Relaxed surfaces of CaMoO3 (Pnma)

Miller indices refer to the conventional cell with roughly a = 5.6 Å, b = 7.8 Å, c = 5.5 Å. A slab's termination, or an adsorbate's site, needn't be the most stable one. Unless it was free, the lattice is the bulk crystal's, which may come from another functional.

A (001) slab with OH added as an adsorbate (8 Ca, 1 H, 8 Mo and 25 O atoms, net moment 1 μB), relaxed in r2SCAN+U with the first 12 atoms held:
42
Lattice="5.6659 0 0 0 7.7275 0 0 0 25.3548" pbc="T T F"
O 3.839 3.947 6.426
O 3.849 7.623 6.41
O 0.25 1.927 6.83
Ca 2.654 1.914 7.177
Mo 5.448 0.034 7.29
Mo 5.441 3.81 7.303
Ca 2.575 5.798 7.346
O 0.189 5.78 7.594
O 1.708 0.238 8.421
O 1.707 3.578 8.446
O 4.68 0.334 9.073
O 4.611 3.519 9.078
O 3.147 5.831 9.486
Ca 0.34 1.928 10.033
Mo 2.86 3.875 10.072
Ca 5.449 5.806 10.059
Mo 2.874 7.724 10.052
O 2.622 1.879 10.587
O 1.196 4.251 11.154
O 1.179 7.309 11.22
O 3.988 4.266 11.66
O 4.037 7.336 11.692
O 5.456 1.972 12.263
Ca 3.159 1.906 12.834
Mo 0.027 3.868 12.804
Ca 2.602 5.763 12.777
Mo 0.045 7.703 12.788
O 0.294 5.75 13.393
O 1.834 3.501 13.77
O 1.692 0.414 13.9
O 4.469 0.258 14.385
O 4.554 3.575 14.421
O 2.995 5.753 15.102
Ca 5.614 1.912 15.541
Mo 2.641 3.784 15.539
Ca 5.397 5.735 15.614
Mo 2.75 7.693 15.608
O 3.126 1.909 15.993
O 1.039 3.9 16.43
O 1.192 7.57 16.408
O 4.045 7.121 17.046
H 4.281 0.027 17.728

A (001) slab with OH added as an adsorbate (8 Ca, 1 H, 8 Mo and 25 O atoms, net moment 1 μB), relaxed in r2SCAN+U with the first 12 atoms held:
42
Lattice="5.6659 0 0 0 7.7275 0 0 0 25.3548" pbc="T T F"
O 3.839 3.947 6.426
O 3.849 7.623 6.41
O 0.25 1.927 6.83
Ca 2.654 1.914 7.177
Mo 5.448 0.034 7.29
Mo 5.441 3.81 7.303
Ca 2.575 5.798 7.346
O 0.189 5.78 7.594
O 1.708 0.238 8.421
O 1.707 3.578 8.446
O 4.68 0.334 9.073
O 4.611 3.519 9.078
O 3.138 5.838 9.487
Ca 0.333 1.962 10.046
Mo 2.884 0.003 10.055
Mo 2.844 3.883 10.072
Ca 5.432 5.791 10.061
O 2.62 1.875 10.596
O 1.22 4.29 11.106
O 1.157 7.347 11.297
O 3.98 4.237 11.658
O 4.045 7.305 11.691
O 5.461 1.883 12.29
Ca 3.164 1.979 12.847
Mo 0.024 3.893 12.813
Ca 2.59 5.729 12.773
Mo 0.029 7.723 12.804
O 0.267 5.86 13.402
O 1.854 3.574 13.776
O 1.694 0.471 13.908
O 4.527 0.277 14.32
O 4.505 3.622 14.522
O 2.931 5.809 15.097
Ca 5.57 1.972 15.567
Mo 2.648 3.797 15.553
Ca 5.351 5.712 15.603
Mo 2.643 7.7 15.638
O 3.1 1.888 16.001
O 1.03 3.899 16.446
O 1.112 7.614 16.453
O 3.995 7.13 17.016
H 4.237 0.073 17.661

A (001) slab with OH added as an adsorbate (8 Ca, 1 H, 8 Mo and 25 O atoms, net moment 1 μB), relaxed in r2SCAN+U with the first 12 atoms held:
42
Lattice="5.6659 0 0 0 7.7275 0 0 0 25.3548" pbc="T T F"
O 3.839 3.947 6.426
O 3.849 7.623 6.41
O 0.25 1.927 6.83
Ca 2.654 1.914 7.177
Mo 5.448 0.034 7.29
Mo 5.441 3.81 7.303
Ca 2.575 5.798 7.346
O 0.189 5.78 7.594
O 1.708 0.238 8.421
O 1.707 3.578 8.446
O 4.68 0.334 9.073
O 4.611 3.519 9.078
O 3.136 5.825 9.486
Ca 0.343 1.919 10.016
Mo 2.861 3.873 10.071
Ca 5.441 5.82 10.052
Mo 2.882 7.717 10.067
O 2.621 1.881 10.579
O 1.187 4.242 11.159
O 1.17 7.309 11.215
O 3.999 4.243 11.665
O 4.002 7.343 11.682
O 5.511 1.919 12.306
Ca 3.178 1.895 12.82
Mo 0.05 3.872 12.807
Ca 2.639 5.791 12.788
Mo 0.075 7.707 12.798
O 0.276 5.785 13.373
O 1.869 3.531 13.753
O 1.832 0.372 13.891
O 4.549 0.251 14.427
O 4.591 3.559 14.409
O 3.032 5.753 15.099
Mo 2.683 3.766 15.524
Ca 5.627 1.905 15.607
Ca 5.449 5.765 15.64
Mo 2.791 7.684 15.599
O 3.177 1.919 16.023
O 1.071 3.907 16.405
O 1.24 7.61 16.423
O 4.081 7.092 17.061
H 4.318 7.722 17.746

A (001) slab (8 Ca, 8 Mo and 24 O atoms), relaxed in r2SCAN+U with the first 12 atoms held:
40
Lattice="5.6659 0 0 0 7.7275 0 0 0 25.3548" pbc="T T F"
O 3.839 3.947 6.426
O 3.849 7.623 6.41
O 0.25 1.927 6.83
Ca 2.654 1.914 7.177
Mo 5.448 0.034 7.29
Mo 5.441 3.81 7.303
Ca 2.575 5.798 7.346
O 0.189 5.78 7.594
O 1.708 0.238 8.421
O 1.707 3.578 8.446
O 4.68 0.334 9.073
O 4.611 3.519 9.078
O 3.137 5.823 9.485
Ca 0.348 1.912 10.011
Mo 2.863 3.874 10.071
Ca 5.442 5.819 10.051
Mo 2.879 7.715 10.068
O 2.624 1.882 10.58
O 1.191 4.233 11.163
O 1.153 7.317 11.191
O 4.001 4.242 11.673
O 4.001 7.336 11.68
O 5.512 1.923 12.306
Ca 3.189 1.918 12.812
Mo 0.059 3.862 12.804
Ca 2.667 5.805 12.825
Mo 0.069 7.71 12.794
O 0.302 5.779 13.351
O 1.882 0.305 13.788
O 1.877 3.542 13.772
O 4.59 0.238 14.443
O 4.586 3.591 14.422
O 3.074 5.782 15.268
Ca 5.455 5.797 15.529
Mo 2.663 0.034 15.572
Mo 2.653 3.807 15.559
Ca 5.532 1.914 15.691
O 3.136 1.924 16.026
O 1.051 3.947 16.436
O 1.06 7.623 16.454

A (001) slab with O added as an adsorbate (8 Ca, 8 Mo and 25 O atoms, net moment 2 μB), relaxed in r2SCAN+U with the first 12 atoms held:
41
Lattice="5.6659 0 0 0 7.7275 0 0 0 25.3548" pbc="T T F"
O 3.839 3.947 6.426
O 3.849 7.623 6.41
O 0.25 1.927 6.83
Ca 2.654 1.914 7.177
Mo 5.448 0.034 7.29
Mo 5.441 3.81 7.303
Ca 2.575 5.798 7.346
O 0.189 5.78 7.594
O 1.708 0.238 8.421
O 1.707 3.578 8.446
O 4.68 0.334 9.073
O 4.611 3.519 9.078
O 3.145 5.828 9.491
Ca 0.343 1.928 10.029
Mo 2.877 7.723 10.048
Mo 2.854 3.871 10.077
Ca 5.447 5.799 10.056
O 2.624 1.875 10.591
O 1.181 4.247 11.154
O 1.182 7.289 11.207
O 3.982 4.248 11.667
O 4.054 7.347 11.684
O 5.487 1.958 12.262
Ca 2.579 5.784 12.732
Ca 3.184 1.873 12.838
Mo 0.015 3.847 12.815
Mo 0.057 7.695 12.79
O 0.246 5.734 13.388
O 1.859 3.521 13.702
O 1.795 0.27 13.852
O 4.525 0.293 14.367
O 4.537 3.527 14.453
O 2.936 5.783 15.075
Mo 2.56 3.839 15.48
Ca 5.336 5.808 15.595
Mo 2.745 7.72 15.644
Ca 5.433 1.857 15.785
O 2.929 1.894 15.856
O 0.998 3.934 16.41
O 1.165 7.546 16.409
O 3.981 7.368 16.856

A (001) slab with O added as an adsorbate (8 Ca, 8 Mo and 25 O atoms, net moment 2 μB), relaxed in r2SCAN+U with the first 12 atoms held:
41
Lattice="5.6659 0 0 0 7.7275 0 0 0 25.3548" pbc="T T F"
O 3.839 3.947 6.426
O 3.849 7.623 6.41
O 0.25 1.927 6.83
Ca 2.654 1.914 7.177
Mo 5.448 0.034 7.29
Mo 5.441 3.81 7.303
Ca 2.575 5.798 7.346
O 0.189 5.78 7.594
O 1.708 0.238 8.421
O 1.707 3.578 8.446
O 4.68 0.334 9.073
O 4.611 3.519 9.078
O 3.132 5.828 9.487
Ca 0.353 1.935 10.019
Ca 5.438 5.801 10.046
Mo 2.883 0 10.058
Mo 2.838 3.876 10.074
O 2.637 1.876 10.606
O 1.216 4.289 11.116
O 1.125 7.335 11.223
O 4.009 4.221 11.687
O 4.047 7.299 11.655
O 5.537 1.919 12.278
Mo 5.656 3.852 12.816
Ca 2.583 5.777 12.772
Mo 0.046 7.712 12.802
Ca 3.173 1.938 12.919
O 0.147 5.785 13.34
O 1.76 0.291 13.744
O 1.761 3.585 13.677
O 4.534 0.311 14.221
O 4.472 3.456 14.447
O 2.901 5.699 15.089
Mo 2.455 3.774 15.523
Ca 5.249 5.725 15.647
Mo 2.65 7.65 15.637
Ca 5.275 1.783 15.935
O 2.868 1.916 15.887
O 1.028 7.505 16.331
O 0.882 3.895 16.444
O 4.037 7.454 16.75

A (001) slab with O added as an adsorbate (8 Ca, 8 Mo and 25 O atoms, net moment 2 μB), relaxed in r2SCAN+U with the first 12 atoms held:
41
Lattice="5.6659 0 0 0 7.7275 0 0 0 25.3548" pbc="T T F"
O 3.839 3.947 6.426
O 3.849 7.623 6.41
O 0.25 1.927 6.83
Ca 2.654 1.914 7.177
Mo 5.448 0.034 7.29
Mo 5.441 3.81 7.303
Ca 2.575 5.798 7.346
O 0.189 5.78 7.594
O 1.708 0.238 8.421
O 1.707 3.578 8.446
O 4.68 0.334 9.073
O 4.611 3.519 9.078
O 3.146 5.821 9.48
Ca 0.355 1.905 10.01
Mo 2.856 3.873 10.068
Ca 5.452 5.826 10.054
Mo 2.879 7.721 10.054
O 2.631 1.883 10.589
O 1.196 4.246 11.182
O 1.17 7.29 11.179
O 4.047 4.281 11.677
O 4.043 7.335 11.661
O 5.502 1.966 12.21
Mo 5.656 3.839 12.837
Ca 2.58 5.827 12.784
Mo 0.061 7.715 12.793
Ca 3.178 1.842 12.858
O 0.228 5.73 13.385
O 1.813 3.549 13.676
O 1.78 0.264 13.783
O 4.483 0.318 14.312
O 4.639 3.438 14.282
O 2.943 5.69 15.162
Mo 2.325 3.832 15.563
Ca 5.272 5.912 15.631
Mo 2.695 7.722 15.635
O 2.892 2.019 15.915
Ca 5.27 1.727 15.986
O 1.05 7.607 16.331
O 0.747 3.943 16.44
O 4.028 7.534 16.812

A (001) slab with O added as an adsorbate (8 Ca, 8 Mo and 25 O atoms, net moment 2 μB), relaxed in r2SCAN+U with the first 12 atoms held:
41
Lattice="5.6659 0 0 0 7.7275 0 0 0 25.3548" pbc="T T F"
O 3.839 3.947 6.426
O 3.849 7.623 6.41
O 0.25 1.927 6.83
Ca 2.654 1.914 7.177
Mo 5.448 0.034 7.29
Mo 5.441 3.81 7.303
Ca 2.575 5.798 7.346
O 0.189 5.78 7.594
O 1.708 0.238 8.421
O 1.707 3.578 8.446
O 4.68 0.334 9.073
O 4.611 3.519 9.078
O 3.139 5.818 9.489
Ca 0.35 1.921 10.006
Mo 2.857 3.866 10.079
Ca 5.444 5.811 10.052
Mo 2.886 7.714 10.061
O 2.621 1.873 10.591
O 1.173 4.236 11.159
O 1.186 7.281 11.21
O 3.988 4.218 11.675
O 4.024 7.335 11.673
O 5.531 1.909 12.277
Ca 3.204 1.86 12.836
Mo 0.034 3.84 12.817
Ca 2.622 5.797 12.753
Mo 0.079 7.689 12.792
O 0.246 5.763 13.379
O 1.881 3.529 13.702
O 1.899 0.241 13.883
O 4.588 0.315 14.384
O 4.579 3.498 14.44
O 2.994 5.773 15.084
Mo 2.577 3.856 15.484
Mo 2.759 0.019 15.649
Ca 5.362 5.839 15.617
Ca 5.455 1.839 15.822
O 2.948 1.901 15.866
O 1.019 3.958 16.415
O 1.196 7.539 16.439
O 4.026 7.385 16.839

A (001) slab with O added as an adsorbate (8 Ca, 8 Mo and 25 O atoms, net moment 2 μB), relaxed in r2SCAN+U with the first 12 atoms held:
41
Lattice="5.6659 0 0 0 7.7275 0 0 0 25.3548" pbc="T T F"
O 3.839 3.947 6.426
O 3.849 7.623 6.41
O 0.25 1.927 6.83
Ca 2.654 1.914 7.177
Mo 5.448 0.034 7.29
Mo 5.441 3.81 7.303
Ca 2.575 5.798 7.346
O 0.189 5.78 7.594
O 1.708 0.238 8.421
O 1.707 3.578 8.446
O 4.68 0.334 9.073
O 4.611 3.519 9.078
O 3.143 5.829 9.487
Ca 0.35 1.922 10.014
Mo 2.882 7.722 10.046
Mo 2.85 3.877 10.076
Ca 5.451 5.805 10.06
O 2.633 1.879 10.573
O 1.192 4.261 11.17
O 1.184 7.286 11.202
O 3.982 4.277 11.673
O 4.056 7.353 11.679
O 5.504 1.964 12.236
Ca 2.592 5.833 12.732
Ca 3.223 1.823 12.8
Mo 5.645 3.852 12.821
Mo 0.089 7.711 12.815
O 0.279 5.73 13.424
O 1.852 3.471 13.716
O 1.812 0.265 13.823
O 4.503 0.312 14.34
O 4.509 3.475 14.4
O 2.961 5.641 15.287
Mo 2.514 3.786 15.411
Mo 2.777 0.004 15.677
Ca 5.396 5.872 15.655
Ca 5.389 1.819 15.888
O 2.923 2.064 16.014
O 0.925 3.945 16.331
O 1.118 7.632 16.354
O 4.087 7.526 16.843

A (001) slab with O added as an adsorbate (8 Ca, 8 Mo and 25 O atoms), relaxed in r2SCAN+U with the first 12 atoms held:
41
Lattice="5.6659 0 0 0 7.7275 0 0 0 25.3548" pbc="T T F"
O 3.839 3.947 6.426
O 3.849 7.623 6.41
O 0.25 1.927 6.83
Ca 2.654 1.914 7.177
Mo 5.448 0.034 7.29
Mo 5.441 3.81 7.303
Ca 2.575 5.798 7.346
O 0.189 5.78 7.594
O 1.708 0.238 8.421
O 1.707 3.578 8.446
O 4.68 0.334 9.073
O 4.611 3.519 9.078
O 3.128 5.829 9.492
Ca 0.358 1.939 9.992
Mo 2.85 3.875 10.084
Ca 5.426 5.787 10.058
Mo 2.895 7.723 10.06
O 2.642 1.872 10.581
O 1.193 4.266 11.147
O 1.141 7.327 11.223
O 3.994 4.218 11.667
O 4.073 7.322 11.657
O 5.574 1.929 12.245
Mo 0.111 0.002 12.794
Ca 3.215 1.953 12.849
Mo 0.039 3.858 12.839
Ca 2.645 5.767 12.801
O 0.241 5.798 13.361
O 1.837 0.291 13.732
O 1.885 3.598 13.7
O 4.605 0.349 14.212
O 4.604 3.484 14.409
O 3.01 5.724 15.109
Mo 2.527 3.802 15.537
Mo 2.753 7.695 15.615
Ca 5.358 5.786 15.658
O 2.969 1.958 15.922
Ca 5.367 1.802 15.957
O 1.129 7.568 16.318
O 0.947 3.924 16.444
O 4.14 7.501 16.73

A (001) slab (8 Ca, 8 Mo and 24 O atoms, net moment 4 μB), relaxed in r2SCAN+U with the first 12 atoms held:
40
Lattice="5.6659 0 0 0 7.7275 0 0 0 25.3548" pbc="T T F"
O 3.839 3.947 6.426
O 3.849 7.623 6.41
O 0.25 1.927 6.83
Ca 2.654 1.914 7.177
Mo 5.448 0.034 7.29
Mo 5.441 3.81 7.303
Ca 2.575 5.798 7.346
O 0.189 5.78 7.594
O 1.708 0.238 8.421
O 1.707 3.578 8.446
O 4.68 0.334 9.073
O 4.611 3.519 9.078
O 3.144 5.833 9.488
Ca 0.348 1.918 10.022
Mo 2.874 7.724 10.046
Mo 2.853 3.88 10.072
Ca 5.456 5.807 10.059
O 2.635 1.882 10.57
O 1.205 4.262 11.171
O 1.174 7.301 11.201
O 3.986 4.287 11.668
O 4.047 7.353 11.693
O 5.488 1.973 12.239
Ca 2.589 5.835 12.732
Ca 3.219 1.871 12.795
Mo 5.652 3.861 12.818
Mo 0.05 7.715 12.817
O 0.307 5.736 13.41
O 1.814 0.302 13.773
O 1.838 3.475 13.766
O 4.545 0.293 14.41
O 4.491 3.509 14.371
O 3.021 5.64 15.432
Mo 2.552 3.785 15.459
Mo 2.616 0.06 15.597
Ca 5.447 5.908 15.605
Ca 5.443 1.907 15.823
O 3.039 2.131 16.169
O 0.922 3.964 16.325
O 0.912 7.696 16.507

A (001) slab with O2H added as an adsorbate (8 Ca, 1 H, 8 Mo and 26 O atoms, net moment 1 μB), relaxed in r2SCAN+U with the first 12 atoms held:
43
Lattice="5.6659 0 0 0 7.7275 0 0 0 25.3548" pbc="T T F"
O 3.839 3.947 6.426
O 3.849 7.623 6.41
O 0.25 1.927 6.83
Ca 2.654 1.914 7.177
Mo 5.448 0.034 7.29
Mo 5.441 3.81 7.303
Ca 2.575 5.798 7.346
O 0.189 5.78 7.594
O 1.708 0.238 8.421
O 1.707 3.578 8.446
O 4.68 0.334 9.073
O 4.611 3.519 9.078
O 3.145 5.831 9.493
Ca 0.34 1.929 10.03
Mo 2.857 3.873 10.074
Ca 5.449 5.802 10.054
Mo 2.872 7.726 10.052
O 2.621 1.878 10.592
O 1.181 4.241 11.144
O 1.174 7.299 11.205
O 3.983 4.25 11.665
O 4.037 7.35 11.702
O 5.464 1.958 12.265
Ca 3.172 1.91 12.843
Mo 0.026 3.852 12.804
Ca 2.596 5.773 12.763
Mo 0.044 7.698 12.784
O 0.28 5.743 13.37
O 1.867 3.552 13.716
O 1.792 0.295 13.833
O 4.544 0.264 14.425
O 4.565 3.567 14.442
O 3.027 5.762 15.132
Mo 2.591 3.827 15.512
Ca 5.372 5.756 15.548
Mo 2.715 7.714 15.574
O 2.97 1.918 15.847
Ca 5.461 1.927 15.766
O 1.017 3.959 16.432
O 1.185 7.516 16.415
O 4.033 7.249 17.033
O 4.663 0.624 17.779
H 5.494 0.181 18.016

A (001) slab with O2H added as an adsorbate (8 Ca, 1 H, 8 Mo and 26 O atoms, net moment 1 μB), relaxed in r2SCAN+U with the first 12 atoms held:
43
Lattice="5.6659 0 0 0 7.7275 0 0 0 25.3548" pbc="T T F"
O 3.839 3.947 6.426
O 3.849 7.623 6.41
O 0.25 1.927 6.83
Ca 2.654 1.914 7.177
Mo 5.448 0.034 7.29
Mo 5.441 3.81 7.303
Ca 2.575 5.798 7.346
O 0.189 5.78 7.594
O 1.708 0.238 8.421
O 1.707 3.578 8.446
O 4.68 0.334 9.073
O 4.611 3.519 9.078
O 3.146 5.831 9.49
Ca 0.34 1.915 10.039
Mo 2.866 -0.001 10.051
Mo 2.864 3.873 10.069
Ca 5.45 5.813 10.053
O 2.624 1.882 10.595
O 1.2 4.248 11.161
O 1.156 7.316 11.178
O 3.985 4.258 11.672
O 4.038 7.341 11.691
O 5.457 1.985 12.275
Ca 3.169 1.966 12.849
Mo 0.037 3.871 12.797
Ca 2.588 5.801 12.76
Mo 0.017 7.717 12.783
O 0.279 5.757 13.35
O 1.81 0.305 13.72
O 1.841 3.563 13.833
O 4.579 0.307 14.43
O 4.536 3.619 14.436
O 3.013 5.814 15.166
Mo 2.574 0.036 15.516
Ca 5.37 5.862 15.522
Mo 2.687 3.868 15.58
Ca 5.411 1.998 15.8
O 2.999 1.923 15.857
O 1.144 4.001 16.41
O 0.999 7.651 16.431
O 3.98 3.885 17.145
O 4.431 5.189 17.669
H 5.149 4.893 18.245

A (001) slab with O2H added as an adsorbate (8 Ca, 1 H, 8 Mo and 26 O atoms, net moment 1 μB), relaxed in r2SCAN+U with the first 12 atoms held:
43
Lattice="5.6659 0 0 0 7.7275 0 0 0 25.3548" pbc="T T F"
O 3.839 3.947 6.426
O 3.849 7.623 6.41
O 0.25 1.927 6.83
Ca 2.654 1.914 7.177
Mo 5.448 0.034 7.29
Mo 5.441 3.81 7.303
Ca 2.575 5.798 7.346
O 0.189 5.78 7.594
O 1.708 0.238 8.421
O 1.707 3.578 8.446
O 4.68 0.334 9.073
O 4.611 3.519 9.078
O 3.146 5.829 9.492
Ca 0.343 1.928 10.027
Mo 2.858 3.872 10.075
Ca 5.449 5.798 10.052
Mo 2.873 7.724 10.051
O 2.623 1.877 10.589
O 1.187 4.247 11.15
O 1.17 7.293 11.197
O 3.987 4.248 11.667
O 4.043 7.346 11.697
O 5.474 1.962 12.257
Ca 3.188 1.926 12.834
Mo 0.033 3.855 12.812
Ca 2.594 5.774 12.755
Mo 0.048 7.701 12.779
O 0.282 5.746 13.388
O 1.873 3.552 13.719
O 1.8 0.308 13.795
O 4.536 0.283 14.417
O 4.572 3.547 14.449
O 3.04 5.762 15.125
Mo 2.597 3.833 15.513
Mo 2.716 7.721 15.538
Ca 5.378 5.766 15.579
Ca 5.482 1.915 15.789
O 2.963 1.925 15.872
O 1.181 7.524 16.35
O 1.029 3.96 16.446
O 4.02 7.27 17.035
O 4.613 0.661 17.788
H 3.828 0.983 18.253

A (001) slab with O2H added as an adsorbate (8 Ca, 1 H, 8 Mo and 26 O atoms, net moment 1 μB), relaxed in r2SCAN+U with the first 12 atoms held:
43
Lattice="5.6659 0 0 0 7.7275 0 0 0 25.3548" pbc="T T F"
O 3.839 3.947 6.426
O 3.849 7.623 6.41
O 0.25 1.927 6.83
Ca 2.654 1.914 7.177
Mo 5.448 0.034 7.29
Mo 5.441 3.81 7.303
Ca 2.575 5.798 7.346
O 0.189 5.78 7.594
O 1.708 0.238 8.421
O 1.707 3.578 8.446
O 4.68 0.334 9.073
O 4.611 3.519 9.078
O 3.14 5.82 9.487
Ca 0.355 1.92 9.999
Mo 2.856 3.869 10.073
Ca 5.445 5.809 10.055
Mo 2.881 7.713 10.066
O 2.625 1.876 10.588
O 1.198 4.248 11.168
O 1.17 7.295 11.198
O 3.994 4.214 11.676
O 4.002 7.326 11.688
O 5.543 1.923 12.268
Ca 3.226 1.952 12.817
Mo 0.042 3.852 12.834
Ca 2.632 5.752 12.777
Mo 0.056 7.707 12.777
O 0.265 5.786 13.358
O 1.91 0.289 13.834
O 1.868 3.544 13.757
O 4.587 0.333 14.384
O 4.578 3.535 14.419
O 2.992 5.755 15.19
Mo 2.722 0.026 15.486
Mo 2.575 3.823 15.564
Ca 5.416 5.821 15.616
O 2.951 1.919 15.949
Ca 5.468 1.9 15.858
O 0.99 3.968 16.449
O 1.103 7.574 16.379
O 4.033 7.239 16.992
H 5.599 0.177 17.769
O 4.685 0.544 17.786

A (001) slab with O2H added as an adsorbate (8 Ca, 1 H, 8 Mo and 26 O atoms, net moment 1 μB), relaxed in r2SCAN+U with the first 12 atoms held:
43
Lattice="5.6659 0 0 0 7.7275 0 0 0 25.3548" pbc="T T F"
O 3.839 3.947 6.426
O 3.849 7.623 6.41
O 0.25 1.927 6.83
Ca 2.654 1.914 7.177
Mo 5.448 0.034 7.29
Mo 5.441 3.81 7.303
Ca 2.575 5.798 7.346
O 0.189 5.78 7.594
O 1.708 0.238 8.421
O 1.707 3.578 8.446
O 4.68 0.334 9.073
O 4.611 3.519 9.078
O 3.146 5.831 9.491
Ca 0.35 1.925 10.018
Mo 2.878 7.724 10.047
Mo 2.849 3.876 10.074
Ca 5.453 5.806 10.064
O 2.63 1.878 10.584
O 1.187 4.248 11.153
O 1.188 7.295 11.215
O 3.972 4.272 11.668
O 4.054 7.351 11.701
O 5.488 1.956 12.236
Ca 2.581 5.819 12.733
Ca 3.213 1.847 12.813
Mo 5.643 3.843 12.809
Mo 0.066 7.706 12.817
O 0.288 5.723 13.38
O 1.841 3.484 13.729
O 1.81 0.268 13.835
O 4.535 0.271 14.412
O 4.498 3.507 14.38
Mo 2.525 3.799 15.427
O 2.983 5.641 15.36
Mo 2.711 0.035 15.642
Ca 5.395 5.813 15.586
Ca 5.397 1.85 15.928
O 2.98 2.119 16.054
O 0.916 3.933 16.328
O 1.051 7.631 16.444
O 4.003 0.106 17.172
O 4.566 6.611 17.749
H 5.461 6.949 17.947

A (001) slab with O2H added as an adsorbate (8 Ca, 1 H, 8 Mo and 26 O atoms, net moment 1 μB), relaxed in r2SCAN+U with the first 12 atoms held:
43
Lattice="5.6659 0 0 0 7.7275 0 0 0 25.3548" pbc="T T F"
O 3.839 3.947 6.426
O 3.849 7.623 6.41
O 0.25 1.927 6.83
Ca 2.654 1.914 7.177
Mo 5.448 0.034 7.29
Mo 5.441 3.81 7.303
Ca 2.575 5.798 7.346
O 0.189 5.78 7.594
O 1.708 0.238 8.421
O 1.707 3.578 8.446
O 4.68 0.334 9.073
O 4.611 3.519 9.078
O 3.139 5.824 9.5
Ca 0.346 1.943 10.03
Ca 5.448 5.792 10.037
Mo 2.842 3.868 10.085
Mo 2.869 7.723 10.054
O 2.627 1.867 10.631
O 1.193 4.246 11.103
O 1.144 7.31 11.193
O 3.967 4.194 11.678
O 4.04 7.319 11.696
O 5.523 1.821 12.371
Mo 0.011 3.867 12.82
Ca 2.584 5.786 12.751
Mo 0.018 7.71 12.778
Ca 3.147 1.962 12.919
O 0.168 5.882 13.301
O 1.867 3.662 13.73
O 1.755 0.305 13.803
O 4.48 0.278 14.424
O 4.517 3.589 14.554
O 2.967 5.816 15.168
Mo 2.567 3.868 15.544
Ca 5.323 5.691 15.54
Mo 2.642 0.018 15.587
O 2.879 1.944 15.816
Ca 5.374 1.895 15.829
O 1.093 7.553 16.398
O 1.002 3.974 16.487
O 3.924 0.06 17.148
O 4.431 6.499 17.667
H 5.231 6.81 18.116

A (001) slab with O2H added as an adsorbate (8 Ca, 1 H, 8 Mo and 26 O atoms, net moment 1 μB), relaxed in r2SCAN+U with the first 12 atoms held:
43
Lattice="5.6659 0 0 0 7.7275 0 0 0 25.3548" pbc="T T F"
O 3.839 3.947 6.426
O 3.849 7.623 6.41
O 0.25 1.927 6.83
Ca 2.654 1.914 7.177
Mo 5.448 0.034 7.29
Mo 5.441 3.81 7.303
Ca 2.575 5.798 7.346
O 0.189 5.78 7.594
O 1.708 0.238 8.421
O 1.707 3.578 8.446
O 4.68 0.334 9.073
O 4.611 3.519 9.078
O 3.139 5.821 9.488
Ca 0.347 1.919 10.01
Mo 2.86 3.868 10.075
Ca 5.441 5.816 10.053
Mo 2.883 7.716 10.066
O 2.618 1.878 10.594
O 1.178 4.228 11.148
O 1.171 7.3 11.205
O 3.994 4.226 11.672
O 4.008 7.34 11.683
O 5.508 1.91 12.297
Ca 3.184 1.9 12.838
Mo 0.053 3.852 12.804
Ca 2.642 5.799 12.788
Mo 0.075 7.701 12.791
O 0.282 5.771 13.342
O 1.899 3.58 13.718
O 1.869 0.286 13.852
O 4.585 0.233 14.445
O 4.621 3.564 14.441
O 3.067 5.776 15.183
Mo 2.614 3.835 15.522
Ca 5.412 5.727 15.547
Mo 2.735 0.006 15.593
O 3.041 1.94 15.843
Ca 5.461 1.86 15.811
O 1.043 3.929 16.446
O 1.201 7.556 16.436
O 4.044 0.026 17.156
O 4.523 6.462 17.68
H 5.291 6.766 18.186

A (001) slab with O2H added as an adsorbate (8 Ca, 1 H, 8 Mo and 26 O atoms, net moment 1 μB), relaxed in r2SCAN+U with the first 12 atoms held:
43
Lattice="5.6659 0 0 0 7.7275 0 0 0 25.3548" pbc="T T F"
O 3.839 3.947 6.426
O 3.849 7.623 6.41
O 0.25 1.927 6.83
Ca 2.654 1.914 7.177
Mo 5.448 0.034 7.29
Mo 5.441 3.81 7.303
Ca 2.575 5.798 7.346
O 0.189 5.78 7.594
O 1.708 0.238 8.421
O 1.707 3.578 8.446
O 4.68 0.334 9.073
O 4.611 3.519 9.078
O 3.142 5.834 9.494
Ca 0.341 1.929 10.027
Mo 2.858 3.875 10.073
Ca 5.448 5.801 10.053
Mo 2.873 7.727 10.054
O 2.625 1.881 10.582
O 1.184 4.245 11.147
O 1.167 7.305 11.204
O 3.987 4.258 11.661
O 4.031 7.361 11.703
O 5.472 1.961 12.265
Ca 3.175 1.91 12.835
Mo 0.03 3.856 12.801
Ca 2.598 5.772 12.767
Mo 0.047 7.704 12.786
O 0.276 5.747 13.368
O 1.867 3.546 13.713
O 1.791 0.298 13.832
O 4.537 0.281 14.417
O 4.556 3.563 14.434
O 3.027 5.762 15.13
Mo 2.603 3.82 15.506
Ca 5.384 5.748 15.555
Mo 2.731 7.712 15.569
Ca 5.48 1.94 15.755
O 2.958 1.917 15.877
O 1.023 3.965 16.421
O 1.204 7.505 16.42
O 4.06 7.248 17.019
O 4.692 0.63 17.749
H 5.545 0.208 17.951

A (001) slab with O2H added as an adsorbate (8 Ca, 1 H, 8 Mo and 26 O atoms, net moment 1 μB), relaxed in r2SCAN+U with the first 12 atoms held:
43
Lattice="5.6659 0 0 0 7.7275 0 0 0 25.3548" pbc="T T F"
O 3.839 3.947 6.426
O 3.849 7.623 6.41
O 0.25 1.927 6.83
Ca 2.654 1.914 7.177
Mo 5.448 0.034 7.29
Mo 5.441 3.81 7.303
Ca 2.575 5.798 7.346
O 0.189 5.78 7.594
O 1.708 0.238 8.421
O 1.707 3.578 8.446
O 4.68 0.334 9.073
O 4.611 3.519 9.078
O 3.142 5.834 9.492
Ca 0.349 1.924 10.018
Mo 2.877 7.726 10.049
Mo 2.85 3.878 10.074
Ca 5.453 5.807 10.06
O 2.634 1.88 10.578
O 1.187 4.251 11.153
O 1.181 7.302 11.212
O 3.973 4.279 11.666
O 4.048 7.36 11.701
O 5.492 1.961 12.241
Ca 2.582 5.823 12.736
Ca 3.212 1.85 12.813
Mo 5.644 3.848 12.804
Mo 0.066 7.711 12.818
O 0.282 5.729 13.371
O 1.842 3.492 13.726
O 1.808 0.271 13.834
O 4.528 0.277 14.407
O 4.495 3.515 14.377
O 2.966 5.651 15.338
Mo 2.519 3.806 15.426
Mo 2.712 0.036 15.645
Ca 5.384 5.81 15.572
Ca 5.394 1.86 15.912
O 2.949 2.118 16.038
O 0.91 3.947 16.32
O 1.043 7.636 16.439
O 4.003 0.129 17.166
O 4.61 6.653 17.738
H 5.525 6.994 17.831
